Relaxed structures from a DFT study of Mo(NtBu)2(NMe2)2 adsorbed on α-cristobalite SiO2(101) with 2.4 OSiMe3 and 2.4 OH per nm²

They can include metastable forms and reference structures, such as a clean host or a free molecule. Learned potentials proposed many of the starting structures, and made any amorphous part.

A slab (C24H78MoN4O64Si36), relaxed in r2SCAN+rVV10 with the first 40 atoms held:
207
Lattice="12.8567 0 0 -2.0524 12.6918 0 0 0 36" pbc="T T F"
H 7.08 2.814 5
H 3.353 5.987 5
H -0.375 9.16 5
H 8.755 12.333 5
H 1.73 0.184 5.474
H 10.859 3.357 5.474
H 7.132 6.53 5.474
H 3.405 9.703 5.474
O 5.86 1.102 6.332
O 2.133 4.275 6.332
O 11.262 7.448 6.332
O 7.535 10.621 6.332
Si 6.589 2.542 6.355
Si 2.862 5.715 6.355
Si -0.866 8.888 6.355
Si 8.264 12.061 6.355
Si 2.254 0.294 6.843
O 9.267 0.518 6.773
Si 11.383 3.467 6.843
O 5.539 3.691 6.773
Si 7.656 6.64 6.843
O 1.812 6.864 6.773
Si 3.929 9.813 6.843
O 10.941 10.037 6.773
O 0 2.816 6.898
O 9.129 5.989 6.898
O 5.402 9.162 6.898
O 1.675 12.335 6.898
Si 5.232 0.017 7.345
O 2.383 1.84 7.29
Si 1.505 3.19 7.345
O 11.512 5.013 7.29
Si 10.634 6.363 7.345
O 7.785 8.186 7.29
Si 6.907 9.536 7.345
O 4.058 11.358 7.29
O 7.806 2.577 7.414
O 4.078 5.75 7.414
O 0.351 8.923 7.414
O 9.48 12.096 7.414
Si 9.104 1.722 7.835
Si 5.376 4.892 7.844
Si 1.65 8.071 7.831
O 10.41 2.672 7.866
O 6.682 5.843 7.865
O 2.958 9.016 7.864
Si 10.778 11.235 7.856
O -0.773 12.189 7.864
O 5.288 0.62 8.844
O 10.682 6.985 8.838
O 6.955 10.146 8.847
O 1.505 3.797 8.857
O 8.89 1.115 9.308
O 5.168 4.29 9.325
O 1.427 7.481 9.308
O 10.593 10.648 9.35
O 9.655 5.02 10.219
O 5.956 8.164 10.228
O 2.157 11.348 10.209
Si 4.862 0.132 10.323
O 0.525 1.834 10.279
Si 10.292 6.504 10.33
Si 6.551 9.662 10.335
Si 1.148 3.323 10.364
O 3.677 6.942 10.597
O 11.107 0.57 10.662
O 7.391 3.756 10.66
Si 2.169 7.491 10.735
Si 9.599 1.129 10.754
Si 5.876 4.294 10.777
O -0.094 10.1 10.773
Si -1.606 10.661 10.831
O 3.749 1.139 10.915
O 5.415 10.638 10.946
O 9.188 7.503 10.955
O 0.041 4.277 11.072
Si 8.873 4.035 11.241
Si 5.136 7.201 11.24
O 6.13 0.154 11.319
Si 12.566 0.871 11.297
O 2.465 3.378 11.295
O 11.59 6.524 11.285
O 7.816 9.71 11.331
Si 1.413 10.389 11.288
O 9.659 2.629 11.362
O 5.909 5.792 11.396
O 2.202 8.979 11.377
O -1.557 12.161 11.442
O 8.738 0.169 11.71
O 5.05 3.313 11.75
O 1.355 6.491 11.684
Si 3.679 2.462 11.844
O 10.38 9.717 11.806
Si 5.336 11.983 11.849
Si -0.026 5.679 11.884
Si 9.041 8.819 11.896
O 8.858 4.655 12.738
O 5.051 7.834 12.73
O 12.476 1.521 12.781
H 4.684 8.717 12.841
O 1.475 11.04 12.773
H 12.105 2.405 12.868
H 8.481 5.531 12.861
H 0.03 8.452 12.909
H 1.12 11.926 12.901
O 3.444 1.994 13.36
O 8.765 8.344 13.396
O 5.186 11.603 13.405
O -0.18 5.476 13.478
H 8.132 2.04 13.795
H 11.394 8.306 13.81
C -0.377 8.28 13.905
H 10.192 0.068 13.957
H 2.634 6.87 13.956
H 6.432 1.658 14.069
H 4.31 4.885 14.152
H -0.551 12.485 14.44
C 7.438 1.551 14.484
H -0.066 9.124 14.522
H -1.604 11.062 14.504
H 1.275 3.76 14.608
H 5.641 3.824 14.615
Si 0.227 6.666 14.598
H 7.889 11.124 14.551
C 7.652 12.173 14.739
Si 5.807 12.439 14.718
H 10.596 12.676 14.845
Si 3.48 2.651 14.891
C 4.623 4.126 14.873
H 9.481 5.81 14.936
C 2.066 6.748 14.879
H 6.352 9.481 14.851
H 7.722 5.679 14.956
H 5.957 7.779 15.033
Si 8.405 8.073 14.991
C -1.396 12.03 14.981
H 10.413 2.151 15.266
C 1.736 3.097 15.344
C 8.57 6.249 15.344
H 7.471 2.104 15.426
H 1.132 2.187 15.406
H 2.441 5.864 15.395
C 6.648 8.56 15.353
H 4.724 0.604 15.498
H 2.283 7.614 15.513
H 11.839 3.156 15.569
H 8.111 12.454 15.692
H 10.635 8.762 15.836
C 10.847 2.894 15.937
H 10.218 3.787 15.912
H 4.653 4.601 15.858
H 9.501 10.105 15.948
H 0.853 11.183 15.909
C 4.104 1.321 16.039
H 3.95 11.468 16.038
C 9.599 9.023 16.055
H 11.198 6.193 16.172
C -0.573 6.26 16.223
C 4.989 11.737 16.24
H 1.694 3.586 16.322
H 8.583 6.098 16.428
H 6.523 8.706 16.43
N -1.08 11.882 16.386
H 3.269 0.78 16.491
H -0.249 9.941 16.533
H -0.195 5.313 16.608
H 5.5 10.84 16.594
C 0.042 10.996 16.629
H 4.712 1.737 16.847
H -0.319 7.037 16.951
H 9.42 8.786 17.107
H 4.99 12.466 17.054
H 9.036 1.284 17.234
N 11.681 1.11 17.349
C 10.928 2.34 17.366
H 0.438 11.144 17.636
C 9.517 2.021 17.878
H 8.904 2.926 17.886
H 7.918 11.67 17.94
Mo 10.805 12.629 17.926
H -0.239 3.541 17.965
C 11.599 3.346 18.3
H 11.048 4.29 18.317
H 2.852 2.528 18.462
H 8.086 10.009 18.53
C 8.323 11.061 18.745
H 9.563 1.616 18.891
N 9.751 11.257 18.873
H 3.857 0.289 19.119
N 1.196 0.526 19.071
H 11.645 2.942 19.314
H 1.507 3.199 19.4
C 2.413 2.594 19.459
H 10.168 9.356 19.685
H 7.802 11.325 19.678
C 10.315 10.422 19.913
C 2.083 1.192 19.982
H -1.473 10.603 20.018
C 3.373 0.367 20.094
H 3.123 3.092 20.123
H 1.096 12.052 20.45
H 4.071 0.835 20.793
H 9.834 10.619 20.884
H 0.479 1.868 21.27
C 1.402 1.291 21.352
H 1.153 0.296 21.724
H 2.059 1.781 22.075

A slab (C24H78MoN4O64Si36), relaxed in r2SCAN+rVV10 with the first 40 atoms held:
207
Lattice="12.8567 0 0 -2.0524 12.6918 0 0 0 36" pbc="T T F"
H 7.08 2.814 5
H 3.353 5.987 5
H -0.375 9.16 5
H 8.755 12.333 5
H 1.73 0.184 5.474
H 10.859 3.357 5.474
H 7.132 6.53 5.474
H 3.405 9.703 5.474
O 5.86 1.102 6.332
O 2.133 4.275 6.332
O 11.262 7.448 6.332
O 7.535 10.621 6.332
Si 6.589 2.542 6.355
Si 2.862 5.715 6.355
Si -0.866 8.888 6.355
Si 8.264 12.061 6.355
Si 2.254 0.294 6.843
O 9.267 0.518 6.773
Si 11.383 3.467 6.843
O 5.539 3.691 6.773
Si 7.656 6.64 6.843
O 1.812 6.864 6.773
Si 3.929 9.813 6.843
O 10.941 10.037 6.773
O 0 2.816 6.898
O 9.129 5.989 6.898
O 5.402 9.162 6.898
O 1.675 12.335 6.898
Si 5.232 0.017 7.345
O 2.383 1.84 7.29
Si 1.505 3.19 7.345
O 11.512 5.013 7.29
Si 10.634 6.363 7.345
O 7.785 8.186 7.29
Si 6.907 9.536 7.345
O 4.058 11.358 7.29
O 7.806 2.577 7.414
O 4.078 5.75 7.414
O 0.351 8.923 7.414
O 9.48 12.096 7.414
Si 9.104 1.722 7.835
Si 5.376 4.892 7.844
Si 1.649 8.071 7.832
O 10.41 2.672 7.866
O 6.682 5.842 7.865
O 2.958 9.015 7.864
Si 10.778 11.235 7.856
O -0.773 12.189 7.864
O 5.287 0.623 8.843
O 10.681 6.985 8.839
O 6.955 10.147 8.846
O 1.5 3.798 8.856
O 8.891 1.116 9.309
O 5.167 4.29 9.326
O 1.426 7.483 9.31
O 10.591 10.648 9.351
O 9.687 5.008 10.226
O 5.976 8.151 10.226
O 2.169 11.343 10.207
Si 4.872 0.128 10.323
O 0.546 1.833 10.295
Si 10.308 6.499 10.333
Si 6.562 9.653 10.334
Si 1.162 3.325 10.368
O 7.402 3.773 10.642
O 3.684 6.955 10.581
O 11.118 0.583 10.652
Si 2.175 7.495 10.734
Si 9.605 1.125 10.752
Si 5.883 4.292 10.774
O -0.088 10.104 10.763
Si -1.603 10.657 10.83
O 3.759 1.127 10.928
O 9.199 7.485 10.97
O 5.421 10.619 10.954
O 0.06 4.274 11.089
Si 8.881 4.034 11.24
Si 5.14 7.2 11.236
O 6.149 0.149 11.307
Si 12.573 0.87 11.302
O 2.493 3.387 11.276
O 11.615 6.531 11.276
O 7.833 9.704 11.321
Si 1.416 10.391 11.286
O 9.649 2.62 11.374
O 5.899 5.785 11.405
O 2.203 8.98 11.382
O -1.56 12.154 11.447
O 8.758 0.147 11.703
O 5.074 3.295 11.745
O 1.375 6.489 11.692
Si 3.692 2.461 11.841
O 10.392 9.703 11.803
Si 5.348 11.972 11.845
Si -0.009 5.683 11.89
Si 9.05 8.809 11.897
O 8.855 4.658 12.736
O 5.048 7.838 12.723
O 12.476 1.51 12.79
H 4.689 8.725 12.828
O 1.469 11.047 12.769
H 12.115 2.397 12.88
H 8.483 5.537 12.852
H 1.108 11.931 12.893
H 0.054 8.486 12.957
O 3.435 2.01 13.358
O 8.764 8.345 13.4
O 5.191 11.6 13.402
O -0.175 5.49 13.484
H 8.148 2.041 13.797
H 11.394 8.314 13.816
C -0.38 8.293 13.939
H 10.183 0.048 13.96
H 6.44 1.661 14.016
H 2.626 6.908 13.984
H 4.301 4.902 14.135
C 7.431 1.555 14.464
H 1.272 3.776 14.637
H 5.639 3.845 14.582
Si 0.222 6.672 14.616
H -0.091 9.128 14.579
H -1.647 11.128 14.622
H 7.881 11.125 14.612
H -0.545 12.513 14.592
Si 5.796 12.443 14.717
H 6.337 9.484 14.83
C 7.641 12.18 14.76
Si 3.485 2.669 14.889
C 4.625 4.146 14.854
H 7.685 5.677 14.939
H 9.445 5.797 14.945
C 2.059 6.76 14.904
H 12.65 0.067 14.958
H 5.935 7.785 15.023
Si 8.385 8.068 14.989
C -1.419 12.086 15.111
H 10.425 2.142 15.294
C 8.531 6.242 15.339
C 6.628 8.566 15.34
H 7.433 2.112 15.404
H 1.144 2.2 15.43
C 1.745 3.111 15.363
H 2.441 5.866 15.399
H 4.769 0.649 15.486
H 11.847 3.138 15.638
H 2.268 7.612 15.559
H 8.093 12.495 15.704
H 4.668 4.624 15.838
H 10.613 8.735 15.848
H 10.22 3.79 15.903
C 4.118 1.338 16.026
C 10.838 2.892 15.97
H 9.487 10.085 15.972
H 3.919 11.484 16.013
C 9.579 9.001 16.067
H 0.796 11.207 16.078
C -0.589 6.242 16.23
H 11.182 6.175 16.167
C 4.957 11.744 16.229
H 1.715 3.596 16.344
H 8.527 6.092 16.424
H 6.501 8.721 16.415
H 3.289 0.768 16.45
N -1.14 11.919 16.522
H -0.214 5.29 16.605
H -0.334 9.965 16.642
H 5.457 10.841 16.582
C -0.034 11.014 16.774
H 4.693 1.754 16.856
H -0.343 7.009 16.971
H 4.954 12.467 17.048
H 9.395 8.754 17.116
H 8.957 1.326 17.213
N 11.594 1.126 17.443
C 10.854 2.363 17.41
H 8.817 2.978 17.837
H 0.337 11.133 17.794
C 9.419 2.067 17.867
H 7.752 11.718 17.866
Mo 10.662 12.602 18.04
H -0.319 3.537 18.089
H 10.969 4.338 18.306
H 7.869 10.014 18.333
C 11.491 3.38 18.357
C 8.109 11.042 18.64
H 2.825 2.288 18.834
N 9.532 11.203 18.848
H 9.418 1.675 18.886
H 3.629 0.736 19.101
N 0.99 0.41 19.289
H 11.455 3.008 19.382
C 3.094 1.55 19.592
H 9.852 9.255 19.589
H 7.548 11.244 19.565
C 10.029 10.304 19.869
H 11.1 10.439 20.017
C 1.83 1.021 20.281
H 3.759 2.019 20.321
H 0.851 2.952 20.257
H 9.523 10.477 20.831
H 0.67 11.811 20.823
C 1.095 2.17 20.976
C 0.156 12.64 21.311
H 0.167 1.809 21.422
H 1.718 2.602 21.763
H -0.74 12.253 21.799
H 2.869 0.366 22.075

A slab (C24H78MoN4O64Si36), relaxed in r2SCAN+rVV10 with the first 40 atoms held:
207
Lattice="12.8567 0 0 -2.0524 12.6918 0 0 0 36" pbc="T T F"
H 7.08 2.814 5
H 3.353 5.987 5
H -0.375 9.16 5
H 8.755 12.333 5
H 1.73 0.184 5.474
H 10.859 3.357 5.474
H 7.132 6.53 5.474
H 3.405 9.703 5.474
O 5.86 1.102 6.332
O 2.133 4.275 6.332
O 11.262 7.448 6.332
O 7.535 10.621 6.332
Si 6.589 2.542 6.355
Si 2.862 5.715 6.355
Si -0.866 8.888 6.355
Si 8.264 12.061 6.355
Si 2.254 0.294 6.843
O 9.267 0.518 6.773
Si 11.383 3.467 6.843
O 5.539 3.691 6.773
Si 7.656 6.64 6.843
O 1.812 6.864 6.773
Si 3.929 9.813 6.843
O 10.941 10.037 6.773
O 0 2.816 6.898
O 9.129 5.989 6.898
O 5.402 9.162 6.898
O 1.675 12.335 6.898
Si 5.232 0.017 7.345
O 2.383 1.84 7.29
Si 1.505 3.19 7.345
O 11.512 5.013 7.29
Si 10.634 6.363 7.345
O 7.785 8.186 7.29
Si 6.907 9.536 7.345
O 4.058 11.358 7.29
O 7.806 2.577 7.414
O 4.078 5.75 7.414
O 0.351 8.923 7.414
O 9.48 12.096 7.414
Si 9.105 1.724 7.832
Si 5.376 4.892 7.845
Si 1.648 8.066 7.844
O 10.412 2.672 7.865
O 6.682 5.844 7.866
O 2.956 9.014 7.866
Si 10.778 11.235 7.853
O -0.773 12.189 7.865
O 5.266 0.633 8.836
O 1.559 3.806 8.843
O 10.674 6.988 8.837
O 6.917 10.157 8.848
O 8.883 1.133 9.309
O 5.18 4.291 9.329
O 1.427 7.481 9.33
O 10.586 10.638 9.342
O 0.532 1.856 10.246
O 9.622 5.045 10.223
O 5.88 8.207 10.227
Si 4.855 0.167 10.324
Si 1.152 3.345 10.336
Si 10.263 6.528 10.33
Si 6.511 9.693 10.345
O 2.155 11.378 10.251
O 11.119 0.595 10.619
Si 9.616 1.158 10.742
O 7.378 3.762 10.727
O 3.628 6.923 10.673
Si 5.865 4.314 10.792
Si 2.126 7.5 10.784
O -0.099 10.097 10.766
Si -1.61 10.663 10.82
O 3.745 1.177 10.918
O 0.034 4.347 10.932
O 9.16 7.535 10.939
O 5.407 10.678 11.01
O 6.149 0.225 11.279
Si 12.576 0.884 11.259
O 2.425 3.399 11.327
Si 8.874 4.057 11.267
O 11.551 6.558 11.299
Si 5.107 7.218 11.251
O 7.793 9.73 11.32
Si 1.395 10.404 11.305
O 9.68 2.658 11.353
O 5.915 5.825 11.381
O 2.196 9 11.399
O -1.549 12.174 11.403
O 8.767 0.199 11.706
O 5.008 3.366 11.769
O 1.282 6.554 11.774
O 10.369 9.734 11.803
Si 3.653 2.489 11.86
Si -0.073 5.673 11.855
Si 9.02 8.845 11.886
Si 5.338 12.06 11.858
O 12.487 1.527 12.743
O 5.075 7.855 12.742
H 12.12 2.412 12.837
O 8.899 4.683 12.764
O 1.416 11.043 12.797
H 8.357 5.459 12.94
H 4.574 8.667 12.869
H 1.086 11.94 12.915
H 7.559 2.25 13.285
O 3.418 1.997 13.373
O -0.298 5.226 13.381
O 8.76 8.387 13.396
O 5.153 11.815 13.438
H -0.067 8.231 13.726
H 3.357 5.023 13.817
H 11.046 7.97 13.797
H 5.982 1.868 13.97
H 6.617 6.297 13.951
C 7.053 1.879 14.179
H 7.98 12.135 14.193
H 9.931 1.191 14.31
C -0.881 7.841 14.347
H 6.181 9.773 14.252
H 4.915 4.419 14.39
H 2.459 8.364 14.423
H 0.757 3.335 14.537
H 3.77 9.551 14.518
Si 7.69 0.189 14.642
C 3.851 4.485 14.634
C 9.56 0.259 14.743
Si 3.156 2.767 14.833
Si -0.521 6.075 14.804
Si 7.993 8.162 14.85
C 7.18 6.486 14.867
H 0.981 1.659 15.026
H 7.243 2.604 14.976
H 7.875 5.664 15.048
H 10.055 5.154 15.135
C 3.284 8.722 15.058
C 6.747 9.5 15.14
C 1.335 2.679 15.189
H 1.898 6.335 15.222
H 4.003 7.914 15.187
H -0.932 8.469 15.238
H 3.75 5.095 15.534
H 7.245 10.397 15.511
H 2.12 11.009 15.509
C 10.993 5.144 15.693
H 6.448 6.471 15.681
H 0.869 9.783 15.7
H 9.91 0.213 15.778
H 11.308 4.099 15.781
C 1.026 6.088 15.827
H 6.038 9.177 15.907
H 5.117 1.902 16.124
H 3.757 0.773 16.162
C 4.032 1.831 16.183
H 1.123 2.948 16.226
C 9.223 8.299 16.242
H 9.737 9.263 16.212
C 1.768 10.206 16.169
H 3.799 12.281 16.191
C 4.888 12.305 16.241
H 1.216 5.14 16.326
H 9.972 7.511 16.25
N 2.795 9.194 16.332
H 5.224 11.31 16.535
H 0.946 6.861 16.598
H 10.813 5.518 16.702
H 7.216 0.312 17.036
H 5.409 4.861 17.068
H 1.49 10.64 17.13
H 3.724 2.229 17.153
H 8.674 8.249 17.188
H 2.961 4.678 17.653
C 5.623 5.088 18.113
N 4.205 7.063 18.091
Mo 3.348 8.608 18.126
H 6.516 5.714 18.154
H -0.565 8.365 18.232
H 6.351 8.749 18.501
H 6.599 10.506 18.49
H 5.834 4.149 18.631
C 3.186 4.925 18.69
C 4.437 5.803 18.77
H -0.03 6.797 18.859
N 4.635 9.869 18.927
C 6.068 9.68 18.988
H 2.329 5.458 19.106
C -0.352 7.801 19.142
N 1.919 8.62 19.14
H 3.333 3.997 19.248
H 4.721 11.954 19.217
H 0.054 10.497 19.465
H 3.143 11.217 19.53
C 4.218 11.067 19.624
H 11.586 7.722 19.727
C 0.745 8.5 19.958
H 6.418 9.651 20.032
C 4.77 6.1 20.239
H 5.644 6.751 20.304
C 0.281 9.907 20.355
H 3.929 6.604 20.718
H 4.465 11.007 20.696
H 4.983 5.174 20.779
H 1.385 6.678 20.946
H 1.064 10.417 20.919
H -0.615 9.854 20.977
C 1.062 7.685 21.216
H 1.864 8.164 21.782
H 0.181 7.607 21.856

A slab (C24H78MoN4O64Si36), relaxed in r2SCAN+rVV10 with the first 40 atoms held:
207
Lattice="12.8567 0 0 -2.0524 12.6918 0 0 0 36" pbc="T T F"
H 7.08 2.814 5
H 3.353 5.987 5
H -0.375 9.16 5
H 8.755 12.333 5
H 1.73 0.184 5.474
H 10.859 3.357 5.474
H 7.132 6.53 5.474
H 3.405 9.703 5.474
O 5.86 1.102 6.332
O 2.133 4.275 6.332
O 11.262 7.448 6.332
O 7.535 10.621 6.332
Si 6.589 2.542 6.355
Si 2.862 5.715 6.355
Si -0.866 8.888 6.355
Si 8.264 12.061 6.355
Si 2.254 0.294 6.843
O 9.267 0.518 6.773
Si 11.383 3.467 6.843
O 5.539 3.691 6.773
Si 7.656 6.64 6.843
O 1.812 6.864 6.773
Si 3.929 9.813 6.843
O 10.941 10.037 6.773
O 0 2.816 6.898
O 9.129 5.989 6.898
O 5.402 9.162 6.898
O 1.675 12.335 6.898
Si 5.232 0.017 7.345
O 2.383 1.84 7.29
Si 1.505 3.19 7.345
O 11.512 5.013 7.29
Si 10.634 6.363 7.345
O 7.785 8.186 7.29
Si 6.907 9.536 7.345
O 4.058 11.358 7.29
O 7.806 2.577 7.414
O 4.078 5.75 7.414
O 0.351 8.923 7.414
O 9.48 12.096 7.414
Si 9.108 1.717 7.846
Si 5.378 4.896 7.839
Si 1.648 8.067 7.835
Si 10.775 11.238 7.842
O 10.408 2.674 7.865
O 6.683 5.846 7.864
O 2.956 9.016 7.865
O -0.773 12.186 7.867
O 5.256 0.658 8.831
O 10.693 6.979 8.839
O 1.499 3.786 8.858
O 6.94 10.14 8.854
O 8.951 1.091 9.325
O 5.179 4.303 9.321
O 1.438 7.46 9.311
O 10.532 10.641 9.319
O 2.165 11.361 10.154
Si 4.854 0.147 10.309
O 0.523 1.86 10.342
O 9.731 5 10.255
Si 10.325 6.501 10.337
O 5.979 8.156 10.26
Si 1.151 3.349 10.381
Si 6.572 9.656 10.353
O 7.427 3.804 10.645
O 3.686 6.947 10.607
O -0.092 10.046 10.575
Si 2.181 7.503 10.739
O 11.133 0.549 10.8
Si 9.62 1.109 10.796
Si 5.901 4.298 10.762
Si -1.589 10.63 10.754
O 9.188 7.481 10.938
O 3.74 1.108 10.978
O 5.448 10.616 11.011
O 0.087 4.357 11.061
O 6.159 0.165 11.249
Si 1.374 10.377 11.171
O 2.496 3.4 11.275
Si 8.905 4.037 11.264
O 11.619 6.586 11.294
Si 5.141 7.197 11.261
O 2.224 9.012 11.327
O 7.859 9.706 11.324
Si 12.624 0.852 11.357
O 9.644 2.612 11.385
O 5.901 5.782 11.42
O -1.486 12.127 11.374
O 8.746 0.148 11.748
O 5.088 3.272 11.694
Si 3.69 2.476 11.844
O 1.372 6.563 11.754
O 10.438 9.681 11.754
Si -0.007 5.731 11.908
Si 9.085 8.803 11.869
Si 5.325 11.991 11.862
O 1.27 11.023 12.65
H 0.758 11.833 12.745
O -0.182 1.572 12.802
O 8.879 4.645 12.766
O 5.05 7.83 12.755
H 4.676 8.713 12.846
H 8.434 5.485 12.911
O 3.469 2.114 13.398
O 8.882 8.351 13.388
H 0.078 8.666 13.367
O 5.038 11.65 13.406
H 7.634 1.783 13.481
H 3.804 5.224 13.518
O -0.196 5.513 13.494
H 12.262 1.269 13.621
H 5.902 2.019 13.588
H 10.285 11.803 13.72
H 9.968 1.677 13.827
H 11.282 8.225 13.801
H 6.442 9.76 14.018
C 6.772 1.675 14.142
H 5.28 4.418 14.052
H 6.737 6.227 14.075
C -0.55 8.261 14.164
H 0.966 3.609 14.25
C 4.258 4.668 14.342
H 2.482 7.08 14.283
H 10.763 10.232 14.354
H 2.011 12.67 14.453
H 1.717 0.088 14.581
H 9.86 0.077 14.583
C 10.299 11.181 14.626
Si 3.349 3.097 14.747
Si 0.073 6.61 14.726
Si 4.491 12.587 14.68
C 9.913 1.148 14.787
H 11.242 3.43 14.793
Si 8.117 8.148 14.849
H 2.6 11.042 14.781
C 7.397 6.434 14.921
H 9.262 10.98 14.907
H 6.929 2.36 14.977
H 8.16 5.653 14.988
H -0.504 8.963 14.999
C 6.797 9.44 14.997
C 2.737 12.097 15.025
C 1.544 3.265 15.107
H 0.056 11.148 15.147
H 4.316 5.342 15.198
C 1.866 6.856 15.156
H 8.984 1.458 15.271
H 1.148 2.292 15.412
C -0.46 12.075 15.421
H 7.172 10.321 15.522
N 11.055 1.494 15.609
H 5.934 9.071 15.556
H 2.308 6.011 15.681
N -1.85 11.829 15.712
C 11.126 2.936 15.767
H 6.779 6.354 15.82
H 1.917 7.722 15.825
H 1.371 3.957 15.933
H 10.334 7.9 15.901
H 11.027 5.703 16.08
H 2.522 12.228 16.086
H 5.185 2.118 16.163
H 10.205 3.325 16.228
C 9.378 8.317 16.209
C 4.131 2.36 16.269
C -0.803 6.023 16.262
C 5.339 12.19 16.285
H 6.425 12.192 16.331
H 0.035 12.503 16.292
H 11.969 3.202 16.393
H 9.541 9.354 16.507
H 3.601 1.475 16.615
H 4.983 11.212 16.614
H -0.267 5.193 16.723
Mo 11.879 0.193 16.862
H 7.026 0.228 17.018
H -0.83 6.836 16.992
H 4.046 3.117 17.056
H 9.053 7.759 17.092
N 8.657 11.765 17.602
H 7.491 9.338 17.839
N -0.067 1.117 18.032
H 1.607 3.159 18.026
H 6.218 10.538 18.093
C 7.106 10.088 18.528
H 2.471 1.762 18.677
H 12.064 3.602 18.733
C 8.171 11.149 18.825
C 1.707 2.508 18.895
H 9.755 9.672 18.893
H 8.791 0.031 19.214
C 0.371 1.831 19.21
H 6.819 9.588 19.457
C 9.352 10.463 19.526
C 12.177 2.894 19.555
H 11.208 2.428 19.741
H 2.037 3.107 19.746
H 10.148 11.18 19.724
C 7.563 12.226 19.729
H 10.365 0.286 19.978
H 1.243 0.069 20.123
C 0.555 0.873 20.39
H -0.378 3.445 20.448
H 9.029 10.021 20.472
H 12.461 0.434 20.688
H 7.183 11.788 20.655
H 0.968 1.413 21.245

A slab (C12H48O64Si36), relaxed in r2SCAN+rVV10 with the first 40 atoms held:
160
Lattice="12.8567 0 0 -2.0524 12.6918 0 0 0 29" pbc="T T F"
H 7.08 2.814 5
H 3.353 5.987 5
H -0.375 9.16 5
H 8.755 12.333 5
H 1.73 0.184 5.474
H 10.859 3.357 5.474
H 7.132 6.53 5.474
H 3.405 9.703 5.474
O 5.86 1.102 6.332
O 2.133 4.275 6.332
O 11.262 7.448 6.332
O 7.535 10.621 6.332
Si 6.589 2.542 6.355
Si 2.862 5.715 6.355
Si -0.866 8.888 6.355
Si 8.264 12.061 6.355
Si 2.254 0.294 6.843
O 9.267 0.518 6.773
Si 11.383 3.467 6.843
O 5.539 3.691 6.773
Si 7.656 6.64 6.843
O 1.812 6.864 6.773
Si 3.929 9.813 6.843
O 10.941 10.037 6.773
O 0 2.816 6.898
O 9.129 5.989 6.898
O 5.402 9.162 6.898
O 1.675 12.335 6.898
Si 5.232 0.017 7.345
O 2.383 1.84 7.29
Si 1.505 3.19 7.345
O 11.512 5.013 7.29
Si 10.634 6.363 7.345
O 7.785 8.186 7.29
Si 6.907 9.536 7.345
O 4.058 11.358 7.29
O 7.806 2.577 7.414
O 4.078 5.75 7.414
O 0.351 8.923 7.414
O 9.48 12.096 7.414
Si 9.103 1.722 7.835
Si 5.376 4.891 7.847
Si 1.649 8.068 7.84
O 10.41 2.671 7.866
O 6.681 5.845 7.866
O 2.957 9.015 7.865
Si 10.778 11.235 7.854
O -0.774 12.19 7.865
O 5.279 0.634 8.836
O 1.523 3.802 8.849
O 10.674 7 8.829
O 6.935 10.151 8.846
O 8.879 1.122 9.309
O 5.179 4.294 9.334
O 1.43 7.485 9.325
O 10.586 10.64 9.345
O 9.601 5.069 10.216
O 2.118 11.406 10.239
Si 4.836 0.186 10.321
O 0.485 1.885 10.295
Si 10.244 6.551 10.317
O 5.871 8.226 10.259
Si 6.505 9.711 10.34
Si 1.119 3.37 10.355
O 11.092 0.574 10.65
O 7.37 3.762 10.735
O 3.63 6.934 10.678
Si 9.596 1.162 10.75
Si 5.859 4.322 10.8
Si 2.133 7.524 10.775
O -0.113 10.097 10.792
Si -1.623 10.669 10.83
O 3.729 1.217 10.881
O 9.135 7.567 10.899
O 5.396 10.725 10.939
O 0.017 4.377 10.977
O 6.107 0.235 11.312
Si 12.546 0.883 11.289
O 9.686 2.672 11.327
O 2.409 3.429 11.325
Si 8.871 4.065 11.258
O 11.528 6.595 11.289
Si 5.102 7.226 11.274
O 7.768 9.758 11.34
Si 1.387 10.423 11.305
O 5.912 5.833 11.387
O 2.205 9.028 11.376
O -1.556 12.182 11.406
O 8.722 0.245 11.737
Si 3.634 2.51 11.847
O 4.993 3.384 11.783
O 1.274 6.592 11.762
O 10.342 9.748 11.81
Si 5.313 12.065 11.847
Si -0.089 5.731 11.862
Si 8.996 8.854 11.877
O 12.444 1.491 12.789
O 8.911 4.673 12.76
O 5.052 7.831 12.78
O 1.429 11.059 12.797
H 12.063 2.367 12.901
H 8.444 5.496 12.929
H 4.663 8.702 12.908
H 1.083 11.948 12.926
O 3.385 1.991 13.348
O -0.313 5.386 13.416
O 8.722 8.34 13.367
O 5.135 11.693 13.4
H -0.007 8.466 13.479
H 7.635 2.137 13.634
H 11.151 8.178 13.855
H 5.947 1.729 13.951
H 3.826 4.961 14.166
C -0.694 8.105 14.25
H 9.863 0.389 14.307
H 6.81 6.065 14.317
H 6.385 9.878 14.309
C 6.956 1.686 14.364
H 0.901 3.592 14.401
H 2.216 6.795 14.614
H 5.211 4.003 14.688
Si -0.217 6.38 14.757
Si 5.426 12.631 14.753
Si 3.163 2.662 14.858
C 4.166 4.232 14.907
Si 8.06 8.12 14.871
H 0.828 1.947 15.033
H 8.375 5.616 15.036
C 1.343 2.906 15.125
C 7.559 6.337 15.068
H -0.612 8.795 15.093
C 6.537 9.161 15.115
C 7.248 12.662 15.145
H 5.646 8.534 15.173
H 6.987 2.314 15.259
C 1.527 6.47 15.398
H 7.663 11.68 15.371
H 10.486 5.562 15.659
H 1.887 5.525 15.798
H 3.377 11.76 15.802
H 4.125 4.716 15.886
H 3.322 0.465 15.98
H 9.478 0.614 16.012
C 11.516 5.599 16.016
H 7.068 6.228 16.041
H 9.649 9.648 15.983
H 6.621 9.719 16.049
H 4.846 1.345 16.131
C 3.764 1.453 16.134
H 1.151 3.297 16.127
H 10.202 7.981 16.148
C 9.32 8.619 16.146
C 4.418 11.864 16.114
H 11.836 4.571 16.202
H 1.571 7.213 16.201
H 4.788 10.869 16.358
H 11.529 6.133 16.969
H 4.439 12.465 17.026
H 3.464 1.792 17.129
H 8.867 8.569 17.14
